Relaxed structures: Pm-3m ZrRh3(110) on Pm-3m ScRh3(110)

1 cell of ZrRh3(110) on 1 of ScRh3(110), with [001] along [001]; the film is strained by −0.8% and −0.8% in the plane and +0.7% along its normal. The learned potential PET-MAD placed the film on the substrate, for up to three pairs of terminations. DFT then relaxed up to 6 Å on each side of the interface, with the rest of the substrate held and the rest of the film rigid, and the same atoms of each slab alone.

The interface (30 Rh, 5 Sc and 5 Zr atoms), relaxed in r2SCAN+rVV10:
40
Lattice="3.8909 0 0 0 5.5025 0 0 0 40.32" pbc="T T F"
Sc 0.005 2.753 7.154
Rh 0.004 5.499 7.186
Rh 1.948 1.361 8.421
Rh 1.948 4.136 8.422
Sc 0 0.001 9.841
Rh 0.002 2.75 9.773
Rh 1.946 1.377 11.176
Rh 1.945 4.119 11.176
Rh 0 0 12.548
Sc 0 2.751 12.548
Rh 1.945 1.376 13.924
Rh 1.945 4.127 13.924
Sc 3.89 0.002 15.292
Rh 0 2.752 15.288
Rh 1.945 1.379 16.668
Rh 1.945 4.125 16.667
Rh 3.89 0.001 18.037
Sc 3.89 2.754 18.04
Rh 1.944 1.385 19.412
Rh 1.944 4.12 19.412
Zr 3.889 0.001 20.814
Rh 3.889 2.752 20.798
Rh 1.944 1.379 22.187
Rh 1.944 4.125 22.187
Rh 3.889 0.001 23.581
Zr 3.889 2.752 23.588
Rh 1.944 1.378 24.972
Rh 1.944 4.126 24.972
Zr 3.889 0.001 26.362
Rh 3.889 2.752 26.362
Rh 1.944 1.377 27.758
Rh 1.944 4.127 27.759
Rh 3.889 0.002 29.135
Zr 3.889 2.754 29.14
Rh 1.944 1.368 30.523
Rh 1.945 4.137 30.522
Zr 3.889 0.002 31.939
Rh 3.89 2.754 31.905
Rh 1.944 1.405 33.175
Rh 1.946 4.098 33.176

The strained slab of Pm-3m ZrRh3(110) alone (15 Rh and 5 Zr atoms), relaxed in r2SCAN+rVV10:
20
Lattice="3.8909 0 0 0 5.5025 0 0 0 25.6" pbc="T T F"
Zr 3.888 0.002 6.729
Rh 3.888 2.754 6.652
Rh 1.942 1.389 7.894
Rh 1.943 4.117 7.895
Rh 3.888 0.003 9.325
Zr 3.888 2.754 9.384
Rh 1.942 1.371 10.749
Rh 1.942 4.137 10.749
Zr 3.888 0.003 12.129
Rh 3.888 2.754 12.129
Rh 1.942 1.38 13.525
Rh 1.942 4.129 13.526
Rh 3.888 0.004 14.902
Zr 3.887 2.757 14.907
Rh 1.943 1.371 16.29
Rh 1.943 4.14 16.289
Zr 3.887 0.004 17.706
Rh 3.889 2.756 17.672
Rh 1.943 1.408 18.942
Rh 1.945 4.1 18.943

The interface (30 Rh, 5 Sc and 5 Zr atoms), relaxed in r2SCAN+rVV10:
40
Lattice="3.8909 0 0 0 5.5025 0 0 0 40.32" pbc="T T F"
Sc 0.005 2.753 7.159
Rh 0.004 5.499 7.191
Rh 1.948 1.361 8.427
Rh 1.948 4.136 8.427
Sc 0 0.001 9.846
Rh 0.002 2.75 9.778
Rh 1.946 1.377 11.181
Rh 1.945 4.119 11.181
Rh 0 0 12.553
Sc 0 2.751 12.553
Rh 1.945 1.376 13.929
Rh 1.945 4.127 13.929
Sc 0 0.002 15.328
Rh 3.89 2.746 15.285
Rh 1.945 1.391 16.663
Rh 1.945 4.129 16.661
Sc 3.89 2.747 17.993
Rh 3.89 5.481 18.111
Rh 1.944 1.322 19.404
Rh 1.944 4.168 19.411
Rh 3.889 2.624 20.75
Rh 3.89 5.479 20.765
Rh 1.944 1.317 22.074
Zr 1.944 4.053 22.197
Rh 3.889 2.668 23.536
Rh 3.889 5.431 23.542
Zr 1.944 1.303 24.939
Rh 1.944 4.057 24.924
Rh 3.889 2.681 26.309
Rh 3.889 5.431 26.31
Rh 1.944 1.305 27.706
Zr 1.944 4.056 27.706
Rh 3.889 2.682 29.089
Rh 3.889 5.427 29.089
Zr 1.943 1.306 30.472
Rh 1.944 4.055 30.502
Rh 3.89 2.676 31.911
Rh 3.889 5.429 31.911
Zr 1.946 4.054 33.108
Rh 1.945 1.299 33.178

The strained slab of Pm-3m ZrRh3(110) alone (15 Rh and 5 Zr atoms), relaxed in r2SCAN+rVV10:
20
Lattice="3.8909 0 0 0 5.5025 0 0 0 25.6" pbc="T T F"
Rh 3.887 2.67 6.652
Rh 3.886 5.452 6.651
Rh 1.941 1.31 7.912
Zr 1.941 4.061 7.896
Rh 3.886 2.696 9.304
Rh 3.886 5.427 9.304
Zr 1.941 1.31 10.703
Rh 1.941 4.061 10.685
Rh 3.886 2.686 12.074
Rh 3.886 5.436 12.076
Rh 1.941 1.31 13.472
Zr 1.941 4.061 13.472
Rh 3.886 2.687 14.855
Rh 3.886 5.432 14.855
Zr 1.94 1.311 16.238
Rh 1.941 4.06 16.268
Rh 3.887 2.681 17.677
Rh 3.886 5.434 17.677
Rh 1.942 1.304 18.944
Zr 1.943 4.06 18.874

The interface (30 Rh, 5 Sc and 5 Zr atoms), relaxed in r2SCAN+rVV10:
40
Lattice="3.8909 0 0 0 5.5025 0 0 0 40.32" pbc="T T F"
Rh 1.945 1.411 7.155
Rh 1.947 4.089 7.155
Rh 0.001 2.753 8.349
Sc 0.003 0.004 8.391
Rh 1.947 1.361 9.768
Rh 1.946 4.144 9.768
Rh 0.001 0.002 11.145
Sc 0.002 2.757 11.127
Rh 1.945 1.376 12.506
Rh 1.945 4.127 12.506
Sc 0 0 13.881
Rh 0 2.751 13.881
Rh 1.945 1.385 15.258
Rh 1.945 4.12 15.259
Rh 3.89 0.002 16.633
Sc 3.889 2.754 16.624
Rh 1.944 1.377 18.001
Rh 1.944 4.131 18.002
Sc 3.889 0.004 19.381
Rh 3.889 2.754 19.366
Rh 1.943 1.371 20.746
Rh 1.943 4.139 20.745
Rh 3.888 0.004 22.132
Zr 3.888 2.756 22.143
Rh 1.942 1.378 23.527
Rh 1.942 4.134 23.527
Zr 3.888 0.005 24.927
Rh 3.888 2.756 24.913
Rh 1.942 1.381 26.303
Rh 1.942 4.131 26.304
Rh 3.888 0.005 27.7
Zr 3.888 2.756 27.701
Rh 1.942 1.382 29.084
Rh 1.943 4.127 29.083
Zr 3.887 0.006 30.466
Rh 3.888 2.755 30.497
Rh 1.943 1.376 31.906
Rh 1.942 4.129 31.905
Zr 3.889 2.755 33.102
Rh 3.889 5.502 33.172
